Relaxed crystal structures

Rb2AgLuF6 (I4/m), relaxed in r2SCAN:
{"group": "I4/m", "cell": {"a": 6.278, "c": 9.173}, "sites": [["Rb", "4d", 0, 0.5, 0.25], ["Ag", "2a", 0, 0, 0], ["Lu", "2b", 0, 0, 0.5], ["F", "4e", 0, 0, 0.2682], ["F", "8h", 0.2121, 0.3226, 0]]}
